Relaxed structures: P4/mmm TiAlN2(001) [rock salt (100)] on Pm-3m TiRu(110)

3 cells of TiAlN2(001) on 2 of TiRu(110), with [100] along [001]; the film is strained by +4.8% and −1.2% in the plane and −1.0% along its normal. The learned potential PET-MAD placed the film on the substrate, for up to three pairs of terminations. DFT then relaxed up to 6 Å on each side of the interface, with the rest of the substrate held and the rest of the film rigid, and the same atoms of each slab alone.

The interface (9 Al, 18 N, 12 Ru and 21 Ti atoms), relaxed in r2SCAN+rVV10:
60
Lattice="3.0636 0 0 0 8.6652 0 0 0 38.4" pbc="T T F"
Ti 0.006 2.167 7.403
Ti 0.006 6.499 7.403
Ru 1.541 4.33 7.569
Ru 1.541 8.662 7.569
Ti 0.004 -0.001 9.531
Ti 0.004 4.332 9.531
Ru 1.534 2.165 9.598
Ru 1.534 6.498 9.598
Ti 3.062 2.166 11.743
Ti 3.062 6.498 11.743
Ru 1.533 0 11.768
Ru 1.533 4.332 11.768
Ru 1.532 2.166 13.877
Ti 0.001 4.353 13.918
Ru 1.532 6.498 13.901
Ti 0.001 8.643 13.918
Ti 0.002 2.166 16.009
Ru 1.533 4.336 16.052
Ti 0.001 6.498 16.137
Ru 1.533 8.661 16.052
Ru 1.534 2.166 18.041
Ru 1.534 6.498 18.179
Ti 0.003 4.346 18.326
Ti 0.003 8.651 18.326
Al 0.003 2.166 20.016
Al 1.535 5.131 20.689
Al 1.535 7.865 20.689
N 0.003 0.466 20.833
N 0.003 3.865 20.833
N 0.003 6.498 21.059
Ti 0.003 0.745 22.764
Ti 0.003 3.587 22.764
Ti 0.004 6.499 22.927
N 1.535 2.166 23.022
N 1.535 5.047 23.051
N 1.535 7.95 23.051
N 0.004 0.725 25.044
Al 1.535 2.166 24.989
N 0.004 3.608 25.044
Al 1.535 5.029 25.012
Al 1.535 7.968 25.012
N 0.004 6.499 25.084
Ti 0.004 0.722 27.107
N 1.535 2.166 27.107
Ti 0.004 3.61 27.107
N 1.535 5.054 27.107
Ti 0.004 6.499 27.107
N 1.535 7.943 27.107
N 0.001 0.722 29.161
Al 1.538 2.166 29.162
N 0.001 3.611 29.161
Al 1.538 5.054 29.162
N 0.001 6.499 29.161
Al 1.538 7.943 29.162
Ti 3.062 0.72 31.145
Ti 3.062 3.608 31.145
Ti 3.062 6.497 31.145
N 1.531 2.165 31.182
N 1.531 5.054 31.182
N 1.531 7.942 31.182

The strained slab of P4/mmm TiAlN2(001) [rock salt (100)] alone (9 Al, 18 N and 9 Ti atoms), relaxed in r2SCAN+rVV10:
36
Lattice="3.0636 0 0 0 8.6652 0 0 0 24" pbc="T T F"
N 0.007 0.721 6.811
N 0.007 3.61 6.811
N 0.007 6.498 6.811
Al 1.541 2.165 6.925
Al 1.541 5.054 6.925
Al 1.541 7.942 6.925
Ti 0.008 0.721 8.936
N 1.54 2.165 8.946
Ti 0.008 3.61 8.936
N 1.54 5.054 8.946
Ti 0.008 6.498 8.936
N 1.54 7.942 8.946
N 0.008 0.721 11.017
Al 1.54 2.165 11.008
N 0.008 3.609 11.017
Al 1.54 5.054 11.008
N 0.008 6.498 11.017
Al 1.54 7.942 11.008
Ti 0.009 0.721 13.082
N 1.54 2.165 13.082
Ti 0.009 3.609 13.082
N 1.54 5.053 13.082
Ti 0.009 6.498 13.082
N 1.54 7.942 13.082
N 0.006 0.721 15.136
Al 1.543 2.165 15.137
N 0.006 3.609 15.136
Al 1.543 5.053 15.137
N 0.006 6.498 15.136
Al 1.543 7.941 15.137
Ti 0.004 0.719 17.12
Ti 0.004 3.607 17.12
Ti 0.004 6.496 17.12
N 1.536 2.164 17.157
N 1.536 5.053 17.157
N 1.536 7.941 17.157

The interface (9 Al, 18 N, 12 Ru and 21 Ti atoms), relaxed in r2SCAN+rVV10:
60
Lattice="3.0636 0 0 0 8.6652 0 0 0 38.4" pbc="T T F"
Ti 0.006 2.167 7.389
Ti 0.006 6.499 7.389
Ru 1.541 4.33 7.556
Ru 1.541 8.662 7.556
Ti 0.004 -0.001 9.518
Ti 0.004 4.332 9.518
Ru 1.534 2.165 9.584
Ru 1.534 6.498 9.584
Ti 3.062 2.166 11.729
Ti 3.062 6.498 11.729
Ru 1.533 0 11.754
Ru 1.533 4.332 11.754
Ru 1.531 2.164 13.884
Ti 3.063 4.332 13.888
Ru 1.531 6.499 13.885
Ti 3.063 8.663 13.901
Ti 3.062 2.151 16.049
Ru 1.53 4.332 16.035
Ti 3.062 6.511 16.054
Ru 1.53 8.663 16.052
Ru 1.529 2.163 18.099
Ru 1.529 6.5 18.105
Ti 3.061 4.328 18.242
Ti 3.061 0 18.387
Ti 1.529 1.542 20.509
Ti 1.528 7.143 20.515
N 3.06 0.01 20.633
Ti 1.528 4.345 20.727
N 3.06 2.939 20.891
N 3.06 5.751 20.901
Al 3.06 0.011 22.658
N 1.528 1.426 22.791
Al 3.06 2.881 22.813
Al 3.06 5.806 22.817
N 1.528 7.263 22.794
N 1.528 4.343 22.855
N 3.06 0.011 24.9
Ti 1.528 1.428 24.859
N 3.06 2.893 24.884
Ti 1.528 4.343 24.872
N 3.06 5.794 24.884
Ti 1.528 7.261 24.859
Al 3.06 0.011 26.936
N 1.528 1.455 26.936
Al 3.06 2.9 26.936
N 1.528 4.344 26.936
Al 3.06 5.788 26.936
N 1.528 7.232 26.936
N 3.059 0.011 28.984
Ti 1.528 1.456 28.996
N 3.059 2.9 28.984
Ti 1.528 4.344 28.996
N 3.059 5.788 28.984
Ti 1.528 7.233 28.996
Al 3.062 0.013 31.033
Al 3.062 2.901 31.033
Al 3.062 5.789 31.033
N 1.522 1.456 31.12
N 1.522 4.345 31.12
N 1.522 7.233 31.12

The strained slab of P4/mmm TiAlN2(001) [rock salt (100)] alone (9 Al, 18 N and 9 Ti atoms), relaxed in r2SCAN+rVV10:
36
Lattice="3.0636 0 0 0 8.6652 0 0 0 24" pbc="T T F"
N 3.06 0.008 6.808
Ti 1.529 1.452 6.83
N 3.06 2.896 6.808
Ti 1.529 4.34 6.83
N 3.06 5.785 6.808
Ti 1.529 7.229 6.83
N 1.529 1.452 8.84
N 1.529 4.34 8.84
N 1.529 7.229 8.84
Al 3.061 0.008 8.853
Al 3.061 2.896 8.853
Al 3.061 5.785 8.853
N 3.06 0.008 10.909
Ti 1.529 1.452 10.912
N 3.06 2.896 10.909
Ti 1.529 4.34 10.912
N 3.06 5.785 10.909
Ti 1.529 7.229 10.912
Al 3.06 0.008 12.975
N 1.529 1.452 12.975
Al 3.06 2.896 12.975
N 1.529 4.34 12.975
Al 3.06 5.785 12.975
N 1.529 7.229 12.975
N 3.059 0.008 15.024
Ti 1.528 1.452 15.035
N 3.059 2.896 15.024
Ti 1.528 4.341 15.035
N 3.059 5.785 15.024
Ti 1.528 7.229 15.035
Al 3.062 0.009 17.073
Al 3.062 2.898 17.073
Al 3.062 5.786 17.073
N 1.523 1.453 17.16
N 1.523 4.341 17.16
N 1.523 7.23 17.16
